Relaxed structures from a DFT study of a free-standing (-101) film of 8 cation layers cut from monoclinic (P21/c) HfO2; with 4 H2O taken up on each face per 35 Å² cell

They can include metastable forms, forms that only their symmetry keeps from distorting, and reference structures, such as a clean host or a free molecule. Many lattices were held, and may come from another functional. Learned potentials proposed many of the starting structures, and made any amorphous part.

A film (16 H, 16 Hf and 40 O atoms), relaxed in r2SCAN+rVV10:
72
Lattice="5.1829 0 0 0 6.6928 0 0 0 33.8" pbc="T T F"
O 2.25 6.682 6.989
H 1.841 2.946 7.109
H 1.7 1.394 7.441
H 3.149 6.554 7.359
H 1.786 5.971 7.474
O 1.447 2.335 7.744
H 4.755 2.873 8.119
O 3.917 3.365 8.142
H 4.152 4.327 8.268
O 4.254 5.898 8.768
H 4.907 6.614 8.833
O 1.735 4.784 8.991
H 0.778 4.937 9.079
Hf 2.381 2.766 9.782
O 1.357 0.856 9.901
O 3.789 1.368 10.25
Hf 2.816 6.163 10.328
O 3.443 4.158 10.858
O 0.855 3.073 11.048
Hf 0.198 1.119 11.646
O 1.247 5.816 11.821
O 3.934 6.292 12.121
Hf 4.945 4.332 12.254
O 4.341 2.411 12.891
O 1.745 1.306 13.014
Hf 2.344 6.069 13.682
O 1.317 4.096 13.812
O 3.816 4.571 14.081
Hf 2.786 2.593 14.207
O 3.395 0.658 14.874
O 0.8 6.266 14.99
Hf 0.19 4.323 15.644
O 1.228 2.355 15.778
O 3.908 2.83 16.049
Hf 4.944 0.863 16.191
O 4.335 5.613 16.846
O 1.743 4.529 16.955
Hf 2.353 2.587 17.609
O 1.316 0.62 17.751
O 3.819 1.095 18.022
Hf 2.782 5.819 18.156
O 3.391 3.877 18.81
O 0.803 2.791 18.925
Hf 0.195 0.857 19.593
O 1.225 5.571 19.719
O 3.908 6.047 19.989
Hf 4.935 4.074 20.118
O 4.337 2.145 20.787
O 1.749 1.039 20.91
Hf 2.353 5.811 21.546
O 1.343 3.851 21.679
O 3.838 4.326 21.98
Hf 2.789 2.331 22.154
O 3.448 0.377 22.75
O 0.852 5.985 22.942
Hf 0.223 3.98 23.472
O 1.197 2.082 23.551
O 3.947 2.593 23.899
Hf 4.972 0.684 24.017
H 3.368 5.207 24.721
O 4.325 5.359 24.808
H 2.312 3.529 24.97
O 1.658 4.244 25.035
H 1.558 5.815 25.534
O 1.323 0.085 25.659
H 2.162 0.576 25.683
O 4.034 1.112 26.054
H 4.372 4.166 26.331
H 4.289 2.053 26.359
H 0.554 3.586 26.436
H 4.428 0.5 26.689
O 4.84 3.455 26.811

A film (16 H, 16 Hf and 40 O atoms), relaxed in r2SCAN+rVV10:
72
Lattice="5.1829 0 0 0 6.6928 0 0 0 34" pbc="T T F"
O 2.247 6.676 6.979
H 1.848 2.94 7.105
H 3.146 6.546 7.35
H 1.704 1.388 7.436
H 1.782 5.967 7.463
O 1.454 2.33 7.742
H 4.765 2.868 8.111
O 3.925 3.358 8.134
H 4.158 4.321 8.257
O 4.256 5.894 8.754
H 4.91 6.608 8.818
O 1.744 4.776 8.989
H 0.787 4.927 9.078
Hf 2.393 2.759 9.778
O 1.369 0.85 9.897
O 3.801 1.361 10.245
Hf 2.827 6.156 10.323
O 3.458 4.152 10.851
O 0.869 3.066 11.045
Hf 0.211 1.112 11.641
O 1.26 5.81 11.816
O 3.946 6.285 12.116
Hf 4.957 4.325 12.25
O 4.353 2.404 12.886
O 1.758 1.299 13.008
Hf 2.356 6.063 13.677
O 1.329 4.09 13.806
O 3.828 4.565 14.076
Hf 2.798 2.587 14.202
O 3.406 0.652 14.87
O 0.81 6.26 14.982
Hf 0.203 4.318 15.639
O 1.24 2.35 15.772
O 3.92 2.824 16.043
Hf 4.957 0.858 16.185
O 4.35 5.608 16.842
O 1.758 4.525 16.945
Hf 2.365 2.582 17.602
O 1.33 0.616 17.743
O 3.832 1.09 18.016
Hf 2.794 5.815 18.148
O 3.4 3.871 18.807
O 0.81 2.788 18.912
Hf 0.208 0.853 19.585
O 1.236 5.569 19.71
O 3.921 6.044 19.981
Hf 4.948 4.07 20.11
O 4.358 2.139 20.787
O 1.771 1.04 20.893
Hf 2.366 5.809 21.535
O 1.357 3.847 21.667
O 3.848 4.323 21.969
Hf 2.804 2.329 22.146
O 3.45 0.37 22.752
O 0.848 5.992 22.913
O 1.22 2.077 23.549
Hf 0.24 3.977 23.456
O 3.971 2.585 23.886
Hf 4.988 0.683 24.004
H 3.38 5.201 24.673
O 4.336 5.342 24.803
H 2.27 3.524 24.98
O 1.672 4.285 24.975
H 1.525 5.789 25.523
O 1.303 0.065 25.666
H 2.152 0.539 25.664
O 4.014 1.111 26.036
H 4.269 4.236 26.214
H 4.017 2.077 26.332
H 4.471 0.59 26.708
O 3.968 3.593 26.902
H 3.039 3.825 27.021

A film (16 H, 16 Hf and 40 O atoms), relaxed in r2SCAN+rVV10:
72
Lattice="5.1829 0 0 0 6.6928 0 0 0 34.7" pbc="T T F"
O 2.213 0.005 7.025
H 1.819 2.962 7.151
H 3.111 6.568 7.397
H 1.671 1.41 7.483
H 1.747 5.989 7.508
O 1.423 2.353 7.788
H 4.734 2.893 8.154
O 3.894 3.382 8.177
H 4.127 4.345 8.301
O 4.224 5.918 8.798
H 4.879 6.632 8.863
O 1.713 4.799 9.037
H 0.757 4.95 9.126
Hf 2.364 2.782 9.824
O 1.34 0.873 9.943
O 3.773 1.385 10.291
Hf 2.798 6.179 10.369
O 3.43 4.175 10.896
O 0.841 3.089 11.093
Hf 0.182 1.135 11.688
O 1.231 5.833 11.863
O 3.917 6.309 12.163
Hf 4.928 4.348 12.297
O 4.324 2.428 12.933
O 1.728 1.322 13.057
Hf 2.328 6.086 13.724
O 1.301 4.113 13.854
O 3.8 4.589 14.123
Hf 2.77 2.611 14.25
O 3.379 0.675 14.917
O 0.783 6.283 15.032
Hf 0.174 4.341 15.687
O 1.212 2.373 15.822
O 3.892 2.848 16.091
Hf 4.929 0.88 16.234
O 4.319 5.631 16.889
O 1.727 4.548 16.997
Hf 2.337 2.606 17.653
O 1.3 0.639 17.795
O 3.803 1.113 18.064
Hf 2.765 5.838 18.199
O 3.374 3.896 18.853
O 0.786 2.811 18.969
Hf 0.176 0.877 19.637
O 1.208 5.591 19.763
O 3.892 6.066 20.032
Hf 4.919 4.092 20.163
O 4.316 2.166 20.83
O 1.727 1.061 20.956
Hf 2.335 5.829 21.587
O 1.322 3.874 21.726
O 3.819 4.344 22.025
Hf 2.767 2.355 22.201
O 3.433 0.404 22.78
O 0.847 6.003 22.994
Hf 0.192 4.002 23.524
O 1.176 2.105 23.594
Hf 4.949 0.698 24.048
O 3.923 2.615 23.96
O 4.342 5.389 24.833
H 3.4 5.181 24.922
H 2.274 3.561 25.055
O 1.583 4.239 25.15
H 1.508 5.843 25.587
O 1.297 0.119 25.712
H 2.142 0.598 25.691
O 3.987 1.044 26.107
H 0.636 3.585 26.382
H 4.418 1.874 26.493
H 4.341 0.295 26.608
O 0.111 3.095 27.081
H 0.781 2.746 27.675
